Relaxed structures from a DFT study of the hcp Ru(0001) / 45.6 O atoms per nm² / hcp Ru(0001) junction

They can include metastable forms and reference structures, such as a clean host or a free molecule. Learned potentials proposed many of the starting structures, and made any amorphous part.

The stack (O26Ru104), relaxed in r2SCAN under constraints:
130
Lattice="8.1131 0 0 -4.0565 7.0261 0 0 0 41" pbc="T T F"
Ru 0 1.561 6.5
Ru 2.704 1.561 6.5
Ru 5.409 1.561 6.5
Ru -1.352 3.903 6.5
Ru 1.352 3.903 6.5
Ru 4.057 3.903 6.5
Ru -2.704 6.245 6.5
Ru 0 6.245 6.5
Ru 2.704 6.245 6.5
Ru 0 0 8.631
Ru 2.704 0 8.631
Ru 5.409 0 8.631
Ru -1.352 2.342 8.631
Ru 1.352 2.342 8.631
Ru 4.057 2.342 8.631
Ru -2.704 4.684 8.631
Ru 0 4.684 8.631
Ru 2.704 4.684 8.631
Ru 5.411 1.548 10.739
Ru -1.345 3.91 10.747
Ru 4.053 3.899 10.749
Ru 0.009 1.562 10.777
Ru 2.704 1.553 10.783
Ru 1.351 3.906 10.761
Ru -0.003 6.247 10.76
Ru 2.708 6.247 10.759
Ru -2.709 6.253 10.768
Ru 5.403 0.004 12.902
Ru 1.361 2.342 12.941
Ru 4.072 2.326 12.877
Ru -1.347 2.35 12.874
Ru -2.706 4.695 12.876
Ru 0.002 4.68 12.892
Ru 2.699 4.685 12.9
Ru -4.044 7.022 12.921
Ru 2.678 0 12.962
Ru 5.524 1.56 14.931
Ru 4.015 3.845 14.89
Ru -1.367 3.913 14.941
Ru 0.032 1.604 15.009
Ru 1.343 3.921 14.998
Ru 2.678 6.19 14.951
Ru 0.023 6.295 14.985
Ru 2.728 1.617 15.083
Ru -2.73 6.177 15.078
O 1.256 0.841 16.404
O 3.466 2.954 16.66
O -2.18 4.634 16.681
O 6.231 1.721 16.891
O 2.566 5.832 16.867
O 0.024 6.629 16.918
Ru -0.322 4.756 17.377
Ru 0.12 2.073 17.667
Ru 2.142 4.016 17.705
Ru 5.098 3.114 17.847
Ru 5.666 0.129 17.977
O 7.488 0.424 18.653
O 1.756 2.38 18.714
O -1.095 3.409 18.667
O 3.929 4.486 18.664
O 4.481 1.496 18.815
O 1.025 5.322 18.767
O -1.867 6.486 19.044
Ru 4.406 6.098 19.621
Ru 2.804 1.18 19.858
Ru -0.614 5.078 19.948
O 0.922 0.827 20.807
O 6.179 1.6 20.826
O -0.131 6.803 20.791
O -2.413 4.784 20.865
O 0.484 3.859 21.021
O 2.82 5.784 21.045
O 3.401 2.679 21.207
Ru -0.257 2.189 21.827
Ru 5.341 2.952 21.94
Ru 5.502 0.165 21.973
Ru 2.18 4.158 22.048
Ru -3.469 6.192 21.983
Ru 3.289 1.29 22.721
O 7.379 0.453 22.835
O 1.376 2.452 22.881
O 4.205 4.442 22.868
O -1.839 6.708 22.902
O -1.22 3.407 23.111
O 0.976 5.495 23.294
Ru 4.877 0.156 24.674
Ru -0.566 4.719 24.718
Ru 2.121 0.059 24.824
Ru 7.552 0.155 24.832
Ru 6.16 2.475 24.758
Ru 2.181 4.774 24.788
Ru 4.764 4.766 24.849
Ru 0.889 2.415 24.87
Ru 3.508 2.471 24.9
Ru 6.182 0.885 26.847
Ru 0.778 5.586 26.841
Ru 0.792 0.88 26.898
Ru 3.517 0.88 26.878
Ru -0.542 3.239 26.868
Ru 2.149 3.248 26.905
Ru 4.873 3.233 26.909
Ru -1.892 5.551 26.859
Ru 3.492 5.577 26.886
Ru 2.153 0.098 29.022
Ru 4.86 0.099 29.014
Ru 7.559 0.108 29.032
Ru 0.801 2.444 29.045
Ru 3.511 2.446 29.02
Ru 6.218 2.445 29.015
Ru -0.546 4.788 29.032
Ru 2.149 4.801 29.023
Ru 4.857 4.796 29.024
Ru 0.802 0.887 31.154
Ru 3.506 0.887 31.154
Ru 6.211 0.887 31.154
Ru -0.55 3.229 31.154
Ru 2.154 3.229 31.154
Ru 4.858 3.229 31.154
Ru -1.903 5.571 31.154
Ru 0.802 5.571 31.154
Ru 3.506 5.571 31.154
Ru 2.154 0.106 33.285
Ru 4.858 0.106 33.285
Ru 7.563 0.106 33.285
Ru 0.802 2.448 33.285
Ru 3.506 2.448 33.285
Ru 6.211 2.448 33.285
Ru -0.55 4.79 33.285
Ru 2.154 4.79 33.285
Ru 4.858 4.79 33.285

The stack (O26Ru103), relaxed in r2SCAN under constraints:
129
Lattice="8.1131 0 0 -4.0565 7.0261 0 0 0 41" pbc="T T F"
Ru 0 1.561 6.5
Ru 2.704 1.561 6.5
Ru 5.409 1.561 6.5
Ru -1.352 3.903 6.5
Ru 1.352 3.903 6.5
Ru 4.057 3.903 6.5
Ru -2.704 6.245 6.5
Ru 0 6.245 6.5
Ru 2.704 6.245 6.5
Ru 0 0 8.631
Ru 2.704 0 8.631
Ru 5.409 0 8.631
Ru -1.352 2.342 8.631
Ru 1.352 2.342 8.631
Ru 4.057 2.342 8.631
Ru -2.704 4.684 8.631
Ru 0 4.684 8.631
Ru 2.704 4.684 8.631
Ru 0.003 1.556 10.743
Ru -1.358 3.905 10.732
Ru 4.051 3.911 10.744
Ru -2.699 6.243 10.744
Ru 2.709 1.562 10.762
Ru 5.415 1.564 10.771
Ru 1.343 3.91 10.761
Ru -0.006 6.239 10.788
Ru 2.704 6.24 10.76
Ru 0.019 0.001 12.883
Ru 2.716 0.008 12.916
Ru 5.396 0 12.922
Ru 1.359 2.335 12.885
Ru -1.324 2.351 12.893
Ru 4.052 2.359 12.892
Ru -2.686 4.694 12.898
Ru -0.007 4.677 12.927
Ru 2.686 4.689 12.914
Ru 5.382 1.599 14.929
Ru 2.77 6.326 14.946
Ru 0.012 1.52 14.961
Ru 2.823 1.533 15.012
Ru -1.431 3.807 14.983
Ru 1.313 3.996 15.014
Ru 4.012 3.982 14.965
Ru -2.655 6.185 14.997
Ru 0.095 6.281 15.213
O 1.372 2.314 16.109
O 4.235 0.928 16.488
O 0.823 5.039 16.638
O -2.37 5.965 16.819
O -1.8 3.18 16.865
O 3.65 4.259 16.89
O 2.741 6.967 16.852
Ru 5.793 1.403 17.848
Ru 2.282 5.341 17.919
Ru 5.314 4.516 17.953
O 4.684 2.786 18.744
O 1.139 6.754 18.766
O -0.695 1.741 18.897
O 1.648 3.736 18.909
O 4.005 5.725 18.872
O 2.371 0.763 19.028
O -1.143 4.822 18.994
Ru 2.986 2.529 19.739
Ru 0.489 0.343 19.77
Ru -0.45 6.454 19.842
Ru -0.114 3.405 19.865
O 4.124 1.145 20.809
O 1.197 2.079 20.75
O 3.55 4.022 20.817
O 2.852 7.02 20.838
O -1.757 3.089 20.923
O -2.253 6.245 20.935
O 0.677 5.021 20.976
Ru 5.214 4.468 21.809
Ru 5.94 1.33 21.898
Ru 2.555 5.41 21.883
Ru 1.102 0.72 22.237
Ru 3.426 1.163 22.737
Ru 0.227 5.95 22.695
O 4.763 2.738 22.84
O -0.477 1.789 22.862
O 4.299 6.025 22.875
O -1.391 4.771 22.969
O 2.061 3.804 23.374
Ru 2.01 2.083 24.71
Ru -0.664 2.045 24.802
Ru 4.738 2.16 24.778
Ru 0.713 4.456 24.797
Ru -3.438 6.699 24.785
Ru 1.936 6.774 24.763
Ru 3.321 4.436 24.89
Ru -1.941 4.451 24.871
Ru -0.704 6.809 24.908
Ru 1.974 0.54 26.942
Ru 4.711 0.527 26.909
Ru 7.421 0.526 26.878
Ru 0.64 2.859 26.928
Ru 3.354 2.858 26.878
Ru 6.089 2.865 26.906
Ru 1.999 5.229 26.894
Ru 4.737 5.205 26.923
Ru -0.709 5.206 26.969
Ru 2.003 2.087 29.04
Ru 4.716 2.083 29.043
Ru 0.664 4.424 29.049
Ru 3.364 4.429 29.048
Ru -0.697 2.076 29.069
Ru -2.054 4.408 29.072
Ru -3.41 6.76 29.06
Ru -0.696 6.779 29.066
Ru 2.013 6.775 29.053
Ru 2.008 0.523 31.182
Ru 4.712 0.523 31.182
Ru 7.417 0.523 31.182
Ru 0.656 2.865 31.182
Ru 3.36 2.865 31.182
Ru 6.065 2.865 31.182
Ru -0.696 5.207 31.182
Ru 2.008 5.207 31.182
Ru 4.712 5.207 31.182
Ru -0.696 2.084 33.313
Ru 2.008 2.084 33.313
Ru 4.712 2.084 33.313
Ru -2.049 4.426 33.313
Ru 0.656 4.426 33.313
Ru 3.36 4.426 33.313
Ru -3.401 6.768 33.313
Ru -0.696 6.768 33.313
Ru 2.008 6.768 33.313

The stack (O26Ru100), relaxed in r2SCAN under constraints:
126
Lattice="8.1131 0 0 -4.0565 7.0261 0 0 0 41" pbc="T T F"
Ru 0 1.561 6.5
Ru 2.704 1.561 6.5
Ru 5.409 1.561 6.5
Ru -1.352 3.903 6.5
Ru 1.352 3.903 6.5
Ru 4.057 3.903 6.5
Ru -2.704 6.245 6.5
Ru 0 6.245 6.5
Ru 2.704 6.245 6.5
Ru 0 0 8.631
Ru 2.704 0 8.631
Ru 5.409 0 8.631
Ru -1.352 2.342 8.631
Ru 1.352 2.342 8.631
Ru 4.057 2.342 8.631
Ru -2.704 4.684 8.631
Ru 0 4.684 8.631
Ru 2.704 4.684 8.631
Ru 0.002 1.561 10.745
Ru 5.411 1.564 10.74
Ru -1.353 3.908 10.744
Ru -2.707 6.248 10.711
Ru 0.001 6.238 10.743
Ru 2.712 6.247 10.749
Ru 2.698 1.557 10.768
Ru 1.346 3.902 10.81
Ru 4.054 3.906 10.768
Ru 0.046 0.001 12.93
Ru 4.031 2.329 12.871
Ru -1.333 2.36 12.872
Ru 1.344 2.356 12.927
Ru -2.723 4.728 12.888
Ru 0.008 4.678 12.946
Ru 2.671 4.688 12.912
Ru -1.386 6.995 12.883
Ru 1.366 7.019 12.859
Ru 5.41 1.563 14.889
Ru 3.99 3.847 14.941
Ru 2.694 6.332 14.949
Ru 2.722 1.546 14.985
Ru -0.096 1.603 14.989
Ru -1.457 3.851 14.996
Ru 0.053 6.3 14.969
Ru -2.738 6.236 15.104
O -0.025 3.211 16.225
O -1.257 7.018 16.335
O 2.694 3.002 16.437
O 5.197 4.57 16.381
O 1.476 5.585 16.427
O 5.314 1.65 16.817
Ru 1.236 3.905 17.517
Ru 4.309 3.103 17.718
Ru 0.634 7.007 17.684
O -0.004 5.236 18.435
O 0.782 2.235 18.536
O 2.97 4.39 18.497
O 6.415 0.189 18.608
O 3.641 1.433 18.573
O 5.963 3.369 18.678
O -2.759 6.352 18.854
Ru -1.006 1.922 19.338
Ru 1.995 1.072 19.612
Ru -1.542 4.999 19.615
Ru 3.503 5.862 19.624
O 0.13 0.651 20.529
O -0.928 6.659 20.531
O 5.437 1.636 20.626
O -0.412 3.602 20.576
O 4.749 4.663 20.59
O 2.479 2.643 20.654
O 1.87 5.536 20.673
Ru 4.202 3.028 21.549
Ru 0.722 6.915 21.546
Ru 1.318 3.918 21.598
Ru -0.984 1.971 21.719
O 6.462 0.399 22.633
O 3.88 1.293 22.579
O 5.836 3.193 22.621
O 0.642 2.383 22.831
O 2.973 4.062 22.766
O 0.327 5.338 22.765
Ru 1.262 0.912 24.543
Ru 3.953 0.938 24.526
Ru -1.343 5.565 24.541
Ru 6.669 0.774 24.563
Ru -0.004 3.146 24.622
Ru 5.444 3.231 24.56
Ru 2.692 3.274 24.62
Ru 1.226 5.539 24.605
Ru 3.991 5.5 24.552
Ru -0.06 1.631 26.632
Ru 2.639 1.641 26.62
Ru 5.354 1.65 26.609
Ru -1.402 4.012 26.635
Ru 4.026 3.994 26.629
Ru -2.755 6.333 26.555
Ru 2.663 6.319 26.632
Ru -0.064 6.353 26.619
Ru 1.299 3.993 26.651
Ru 1.296 0.863 28.762
Ru 4 0.877 28.763
Ru 6.701 0.861 28.766
Ru -0.056 3.208 28.769
Ru 2.656 3.209 28.768
Ru 5.364 3.21 28.768
Ru -1.409 5.563 28.763
Ru 1.297 5.558 28.767
Ru 4.011 5.552 28.766
Ru -0.055 1.652 30.901
Ru 2.649 1.652 30.901
Ru 5.353 1.652 30.901
Ru -1.407 3.994 30.901
Ru 1.297 3.994 30.901
Ru 4.001 3.994 30.901
Ru -2.76 6.336 30.901
Ru -0.055 6.336 30.901
Ru 2.649 6.336 30.901
Ru 1.297 0.871 33.032
Ru 4.001 0.871 33.032
Ru 6.706 0.871 33.032
Ru -0.055 3.213 33.032
Ru 2.649 3.213 33.032
Ru 5.353 3.213 33.032
Ru -1.407 5.555 33.032
Ru 1.297 5.555 33.032
Ru 4.001 5.555 33.032

The stack (O26Ru102), relaxed in r2SCAN under constraints:
128
Lattice="8.1131 0 0 -4.0565 7.0261 0 0 0 41" pbc="T T F"
Ru 0 1.561 6.5
Ru 2.704 1.561 6.5
Ru 5.409 1.561 6.5
Ru -1.352 3.903 6.5
Ru 1.352 3.903 6.5
Ru 4.057 3.903 6.5
Ru -2.704 6.245 6.5
Ru 0 6.245 6.5
Ru 2.704 6.245 6.5
Ru 0 0 8.631
Ru 2.704 0 8.631
Ru 5.409 0 8.631
Ru -1.352 2.342 8.631
Ru 1.352 2.342 8.631
Ru 4.057 2.342 8.631
Ru -2.704 4.684 8.631
Ru 0 4.684 8.631
Ru 2.704 4.684 8.631
Ru 4.052 3.909 10.735
Ru -2.704 6.246 10.749
Ru 2.695 6.233 10.746
Ru 0.005 1.559 10.753
Ru 2.707 1.558 10.757
Ru 5.405 1.558 10.755
Ru -1.355 3.917 10.766
Ru 1.349 3.906 10.769
Ru -0.004 6.246 10.761
Ru -1.333 2.352 12.835
Ru 1.359 2.356 12.926
Ru 4.054 2.36 12.891
Ru -2.7 4.691 12.925
Ru -0.006 4.67 12.936
Ru 2.684 4.682 12.92
Ru -1.35 7.022 12.91
Ru 1.363 7.011 12.922
Ru 4.048 7.01 12.89
Ru 0.017 1.527 14.925
Ru 5.375 1.555 14.914
Ru 2.736 1.596 15.005
Ru -1.426 3.916 15.002
Ru 4.058 3.904 14.975
Ru -0.045 6.242 15.017
Ru -2.728 6.282 14.976
Ru 1.225 3.842 15.106
Ru 2.676 6.252 15.079
O -0.036 0.113 16.33
O 2.664 4.589 16.328
O -1.972 3.982 16.949
O 3.014 2.04 16.989
Ru 6.78 2.124 16.993
O -0.051 6.07 17.042
Ru 4.456 0.878 17.115
O 0.509 3.321 17.061
Ru 2.233 3.38 18.163
Ru -0.577 4.632 18.23
O 3.995 3.777 18.935
O -1.182 2.72 19.039
O 4.63 0.835 19.147
O 1.184 4.824 19.119
O 1.663 1.814 19.191
O -1.82 5.778 19.181
O 3.463 6.732 19.435
Ru 2.813 0.463 20.038
Ru 5.143 2.6 20.114
Ru 4.607 5.252 20.145
Ru -0.025 1.518 20.2
Ru 1.677 6.359 20.228
O 6.272 1.16 20.959
O 3.473 2.146 21.001
O 2.865 5.025 21.114
O 0.485 3.052 21.243
O 5.745 4.098 21.245
O -0.165 6.037 21.249
O -2.862 6.958 21.195
Ru 2.321 3.385 22.058
Ru -0.778 4.39 22.266
Ru 2.777 0.001 22.556
O 2.006 1.737 23.105
O 1.031 4.524 23.076
O 3.858 3.604 23.256
O 4.592 0.487 23.523
O -1.555 3.012 23.559
O 7.667 0.463 23.782
Ru 4.79 2.2 24.662
Ru -1.768 4.51 24.849
Ru -0.44 2.114 24.949
Ru -3.088 6.723 24.893
Ru 2.177 6.736 24.899
Ru 2.185 2.072 25.042
Ru 0.92 4.436 25.017
Ru 3.57 4.439 24.991
Ru -0.519 6.763 25
Ru 2.22 0.523 27.048
Ru 7.622 0.519 27.047
Ru 4.968 0.557 27.048
Ru 3.607 2.864 27.021
Ru 6.265 2.859 27.012
Ru -0.493 5.204 27.04
Ru 2.228 5.246 27.039
Ru 4.945 5.217 27.011
Ru 0.852 2.869 27.062
Ru -0.482 2.096 29.191
Ru 2.223 2.096 29.205
Ru 4.926 2.096 29.193
Ru -1.837 4.428 29.163
Ru 0.879 4.432 29.196
Ru 3.575 4.43 29.192
Ru -3.185 6.767 29.154
Ru -0.474 6.778 29.163
Ru 2.22 6.775 29.189
Ru 2.225 0.53 31.308
Ru 4.929 0.53 31.308
Ru 7.633 0.53 31.308
Ru 0.873 2.872 31.308
Ru 3.577 2.872 31.308
Ru 6.281 2.872 31.308
Ru -0.48 5.214 31.308
Ru 2.225 5.214 31.308
Ru 4.929 5.214 31.308
Ru -0.48 2.091 33.439
Ru 2.225 2.091 33.439
Ru 4.929 2.091 33.439
Ru -1.832 4.433 33.439
Ru 0.873 4.433 33.439
Ru 3.577 4.433 33.439
Ru -3.184 6.775 33.439
Ru -0.48 6.775 33.439
Ru 2.225 6.775 33.439

The stack (O26Ru102), relaxed in r2SCAN under constraints:
128
Lattice="8.1131 0 0 -4.0565 7.0261 0 0 0 41" pbc="T T F"
Ru 0 1.561 6.5
Ru 2.704 1.561 6.5
Ru 5.409 1.561 6.5
Ru -1.352 3.903 6.5
Ru 1.352 3.903 6.5
Ru 4.057 3.903 6.5
Ru -2.704 6.245 6.5
Ru 0 6.245 6.5
Ru 2.704 6.245 6.5
Ru 0 0 8.631
Ru 2.704 0 8.631
Ru 5.409 0 8.631
Ru -1.352 2.342 8.631
Ru 1.352 2.342 8.631
Ru 4.057 2.342 8.631
Ru -2.704 4.684 8.631
Ru 0 4.684 8.631
Ru 2.704 4.684 8.631
Ru 0 1.571 10.75
Ru 2.708 1.555 10.736
Ru -1.349 3.904 10.733
Ru 1.347 3.904 10.75
Ru 4.065 3.899 10.745
Ru -2.699 6.238 10.741
Ru 5.405 1.576 10.753
Ru -0.015 6.243 10.753
Ru 2.704 6.242 10.779
Ru 0.009 0.011 12.88
Ru 2.683 0.02 12.921
Ru 5.388 0.012 12.893
Ru -1.348 2.347 12.891
Ru 1.38 2.337 12.903
Ru 4.022 2.329 12.914
Ru 0.002 4.686 12.904
Ru 2.699 4.659 12.897
Ru 5.398 4.675 12.928
Ru -0.059 1.558 14.988
Ru 5.472 1.558 15.014
Ru -1.36 3.926 15.018
Ru 1.335 3.991 15.021
Ru 4.069 3.97 15.033
Ru -2.802 6.175 15.007
Ru 0.019 6.213 15.031
Ru 2.61 6.303 14.954
Ru 2.689 1.529 15.094
O 1.269 2.411 16.185
O 4.13 2.38 16.201
O -1.434 6.83 16.325
O 6.873 0.73 16.427
O 1.419 5.53 16.477
O 4.257 5.294 16.692
O -1.349 4.11 16.842
Ru 2.75 6.276 17.856
Ru -2.28 5.318 17.968
O 5.607 0.314 18.741
O -3.524 6.768 18.669
O 0.306 2.736 18.875
O 5.068 3.967 18.893
O 2.32 4.719 19.009
O -0.604 5.652 18.993
O 2.935 1.701 19.056
Ru 1.061 1.277 19.737
Ru 4.149 0.329 19.809
Ru 3.578 3.49 19.88
Ru 0.515 4.275 19.908
O 7.457 0.81 20.802
O 2.401 0.034 20.919
O 4.699 2.03 20.874
O 1.839 2.989 20.914
O -1.054 3.887 20.954
O 4.09 4.959 21.089
O 1.112 6.056 21.05
Ru -2.176 5.253 21.819
Ru 6.546 2.127 21.935
Ru 2.936 6.354 21.994
Ru 1.632 1.426 22.214
Ru 4.734 0.009 22.836
Ru 3.855 2.259 22.758
O -3.29 6.636 22.844
O 5.614 3.63 22.938
O -0.689 5.705 22.955
O 0.094 2.404 23.078
O 2.291 4.744 23.483
Ru -0.562 1.561 24.823
Ru 0.758 3.795 24.757
Ru 3.525 3.862 24.842
Ru 2.2 6.267 24.765
Ru 2.188 1.504 24.864
Ru 4.87 1.538 24.925
Ru -1.979 3.848 24.921
Ru -0.641 6.165 24.874
Ru -3.254 6.256 24.886
Ru 0.81 2.307 26.903
Ru -0.535 4.623 26.922
Ru 2.137 4.646 26.91
Ru 4.846 4.649 26.95
Ru -1.904 6.989 26.938
Ru 3.489 6.986 26.917
Ru 3.505 2.307 26.961
Ru 6.226 2.298 26.958
Ru 0.813 6.97 26.951
Ru -0.539 1.517 29.077
Ru 2.157 1.517 29.103
Ru 4.863 1.518 29.072
Ru -1.899 3.866 29.085
Ru 0.806 3.859 29.094
Ru 3.503 3.87 29.08
Ru -3.251 6.208 29.095
Ru -0.55 6.195 29.088
Ru 2.161 6.2 29.064
Ru 0.806 2.302 31.211
Ru 3.511 2.302 31.211
Ru 6.215 2.302 31.211
Ru -0.546 4.644 31.211
Ru 2.159 4.644 31.211
Ru 4.863 4.644 31.211
Ru -1.898 6.986 31.211
Ru 0.806 6.986 31.211
Ru 3.511 6.986 31.211
Ru -0.546 1.521 33.342
Ru 2.159 1.521 33.342
Ru 4.863 1.521 33.342
Ru -1.898 3.863 33.342
Ru 0.806 3.863 33.342
Ru 3.511 3.863 33.342
Ru -3.25 6.205 33.342
Ru -0.546 6.205 33.342
Ru 2.159 6.205 33.342

The stack (O26Ru102, net moment 2.4 μB), relaxed in r2SCAN under constraints:
128
Lattice="8.1131 0 0 -4.0565 7.0261 0 0 0 41" pbc="T T F"
Ru 0 1.561 6.5
Ru 2.704 1.561 6.5
Ru 5.409 1.561 6.5
Ru -1.352 3.903 6.5
Ru 1.352 3.903 6.5
Ru 4.057 3.903 6.5
Ru -2.704 6.245 6.5
Ru 0 6.245 6.5
Ru 2.704 6.245 6.5
Ru 0 0 8.631
Ru 2.704 0 8.631
Ru 5.409 0 8.631
Ru -1.352 2.342 8.631
Ru 1.352 2.342 8.631
Ru 4.057 2.342 8.631
Ru -2.704 4.684 8.631
Ru 0 4.684 8.631
Ru 2.704 4.684 8.631
Ru 2.707 1.561 10.737
Ru -1.349 3.907 10.731
Ru -2.701 6.24 10.747
Ru 0.001 1.574 10.754
Ru 5.411 1.574 10.754
Ru 1.345 3.902 10.755
Ru 4.062 3.893 10.756
Ru -0.012 6.247 10.758
Ru 2.704 6.246 10.767
Ru 0.013 0.008 12.886
Ru 2.683 0.025 12.925
Ru 5.391 0.008 12.891
Ru -1.342 2.34 12.908
Ru 1.389 2.327 12.915
Ru 4.032 2.31 12.933
Ru 0.001 4.692 12.908
Ru 2.703 4.655 12.897
Ru 5.393 4.678 12.906
Ru 2.633 6.203 14.881
Ru 5.514 1.534 15.006
Ru -0.055 1.552 15.005
Ru -1.361 3.91 14.952
Ru 1.334 3.986 15.022
Ru 4.072 3.955 15.033
Ru -2.807 6.167 14.995
Ru 0.019 6.203 15.035
Ru 2.715 1.528 15.116
O 1.286 2.41 16.191
O 4.214 2.372 16.255
O -1.465 6.806 16.35
O 1.4 5.639 16.47
O 6.915 1.093 16.671
O 4.213 5.322 16.666
O -1.398 4.008 16.91
Ru 2.759 6.359 17.787
Ru -2.28 5.482 17.886
Ru 6.331 2.439 18.032
O 5.63 0.694 18.712
O -3.589 6.852 18.664
O 5.163 3.857 18.822
O -0.114 2.702 18.926
O 2.223 4.763 18.894
O -0.623 5.751 18.87
O 2.83 1.788 18.981
Ru 4.025 0.399 19.735
Ru 1.023 1.308 19.817
Ru 3.447 3.549 19.78
Ru 0.442 4.389 19.875
O 4.051 5.267 20.729
O 2.291 0.098 20.816
O 7.486 1.02 20.908
O 1.7 2.966 20.852
O -1.14 4.039 20.948
O 1.009 6.116 20.883
O 4.671 1.934 21.124
Ru -2.366 5.453 21.708
Ru 2.779 6.429 21.795
Ru 6.494 2.337 21.946
Ru 3.27 3.034 22.279
Ru 4.237 0.398 22.397
O 5.177 3.811 22.693
O 2.383 4.701 22.701
O -3.609 6.592 22.725
O -0.741 5.746 22.94
O -0.01 2.77 23.278
Ru 1.528 2.014 24.471
Ru 0.059 4.448 24.494
Ru 4.195 2.012 24.592
Ru 6.823 1.973 24.561
Ru 2.831 4.4 24.598
Ru 1.513 6.728 24.569
Ru 4.22 6.681 24.638
Ru -1.215 6.767 24.587
Ru 5.452 4.296 24.66
Ru 1.473 0.5 26.639
Ru 2.808 2.789 26.646
Ru 1.447 5.141 26.625
Ru 4.18 0.452 26.673
Ru 6.878 0.459 26.671
Ru 0.141 2.811 26.657
Ru 5.541 2.782 26.664
Ru -1.234 5.131 26.654
Ru 4.171 5.148 26.695
Ru 1.467 2.024 28.807
Ru 4.169 2.021 28.789
Ru 6.884 2.018 28.805
Ru 0.114 4.364 28.813
Ru 2.816 4.363 28.81
Ru 5.524 4.362 28.824
Ru -1.238 6.702 28.798
Ru 1.473 6.698 28.801
Ru 4.176 6.706 28.819
Ru 1.471 0.459 30.934
Ru 4.175 0.459 30.934
Ru 6.88 0.459 30.934
Ru 0.119 2.801 30.934
Ru 2.823 2.801 30.934
Ru 5.528 2.801 30.934
Ru -1.233 5.143 30.934
Ru 1.471 5.143 30.934
Ru 4.175 5.143 30.934
Ru 1.471 2.021 33.065
Ru 4.175 2.021 33.065
Ru 6.88 2.021 33.065
Ru 0.119 4.363 33.065
Ru 2.823 4.363 33.065
Ru 5.528 4.363 33.065
Ru -1.233 6.705 33.065
Ru 1.471 6.705 33.065
Ru 4.175 6.705 33.065

The stack (O26Ru102, net moment 1.1 μB), relaxed in r2SCAN under constraints:
128
Lattice="8.1131 0 0 -4.0565 7.0261 0 0 0 41" pbc="T T F"
Ru 0 1.561 6.5
Ru 2.704 1.561 6.5
Ru 5.409 1.561 6.5
Ru -1.352 3.903 6.5
Ru 1.352 3.903 6.5
Ru 4.057 3.903 6.5
Ru -2.704 6.245 6.5
Ru 0 6.245 6.5
Ru 2.704 6.245 6.5
Ru 0 0 8.631
Ru 2.704 0 8.631
Ru 5.409 0 8.631
Ru -1.352 2.342 8.631
Ru 1.352 2.342 8.631
Ru 4.057 2.342 8.631
Ru -2.704 4.684 8.631
Ru 0 4.684 8.631
Ru 2.704 4.684 8.631
Ru 2.707 1.561 10.737
Ru -1.35 3.907 10.731
Ru -2.702 6.24 10.749
Ru 0.001 1.574 10.755
Ru 5.41 1.573 10.753
Ru 1.346 3.9 10.756
Ru 4.062 3.892 10.756
Ru -0.013 6.246 10.758
Ru 2.704 6.245 10.767
Ru 0.011 0.011 12.887
Ru 2.684 0.029 12.925
Ru 5.39 0.006 12.888
Ru -1.343 2.341 12.906
Ru 1.39 2.325 12.917
Ru 4.031 2.311 12.935
Ru 0.001 4.69 12.906
Ru 2.703 4.652 12.898
Ru 5.389 4.679 12.904
Ru -1.363 3.918 14.945
Ru 2.636 6.201 14.878
Ru 5.519 1.53 15.002
Ru -0.056 1.553 15.006
Ru 1.333 3.983 15.023
Ru 4.077 3.95 15.041
Ru -2.812 6.171 14.994
Ru 0.014 6.202 15.029
Ru 2.724 1.529 15.127
O 1.286 2.406 16.195
O 4.251 2.372 16.286
O -1.471 6.807 16.353
O 1.382 5.625 16.467
O 6.884 1.094 16.659
O 4.222 5.328 16.665
O -1.427 4.048 16.897
Ru 2.727 6.348 17.774
Ru -2.285 5.5 17.908
Ru 6.224 2.458 17.966
O -3.648 6.838 18.635
O 5.617 0.692 18.717
O -0.22 2.749 18.847
O 5.127 3.88 18.831
O 2.244 4.707 18.84
O -0.634 5.781 18.933
O 2.847 1.811 18.993
Ru 0.933 1.37 19.65
Ru 4.067 0.414 19.839
Ru 3.464 3.543 19.837
Ru 0.436 4.408 19.848
O 2.183 0.16 20.733
O 7.328 0.988 20.827
O 1.707 3.061 20.819
O 1.109 6.045 20.805
O -1.157 4.046 20.944
O 4.584 2.125 20.991
O 3.986 5.056 20.97
Ru -2.295 5.414 21.735
Ru 2.75 6.451 21.85
Ru 6.365 2.288 22.001
Ru 1.507 1.512 22.109
Ru 3.946 0.944 22.479
O -0.718 6.135 22.71
O -3.434 6.773 22.683
O 0.083 2.671 22.921
O 5.44 3.871 22.949
O 2.365 4.932 23.326
Ru 0.935 4.003 24.529
Ru 3.809 4.075 24.539
Ru 2.449 1.693 24.558
Ru -0.407 1.764 24.625
Ru -0.426 6.386 24.628
Ru 2.331 6.492 24.556
Ru 5.064 1.711 24.658
Ru -1.756 4.075 24.74
Ru -3.089 6.482 24.684
Ru 2.365 0.198 26.703
Ru 5.073 0.177 26.693
Ru 7.741 0.17 26.702
Ru 1.018 2.525 26.674
Ru 3.711 2.547 26.689
Ru -0.306 4.846 26.711
Ru 2.351 4.848 26.655
Ru 5.049 4.872 26.717
Ru 6.432 2.52 26.756
Ru -0.33 1.737 28.839
Ru 2.372 1.746 28.849
Ru 5.063 1.742 28.837
Ru -1.692 4.098 28.847
Ru 1.018 4.084 28.849
Ru 3.709 4.093 28.849
Ru -0.34 6.425 28.847
Ru 2.363 6.42 28.837
Ru -3.046 6.434 28.867
Ru 2.365 0.183 30.973
Ru 5.07 0.183 30.973
Ru 7.774 0.183 30.973
Ru 1.013 2.525 30.973
Ru 3.717 2.525 30.973
Ru 6.422 2.525 30.973
Ru -0.339 4.867 30.973
Ru 2.365 4.867 30.973
Ru 5.07 4.867 30.973
Ru -0.339 1.744 33.104
Ru 2.365 1.744 33.104
Ru 5.07 1.744 33.104
Ru -1.691 4.086 33.104
Ru 1.013 4.086 33.104
Ru 3.717 4.086 33.104
Ru -3.043 6.428 33.104
Ru -0.339 6.428 33.104
Ru 2.365 6.428 33.104
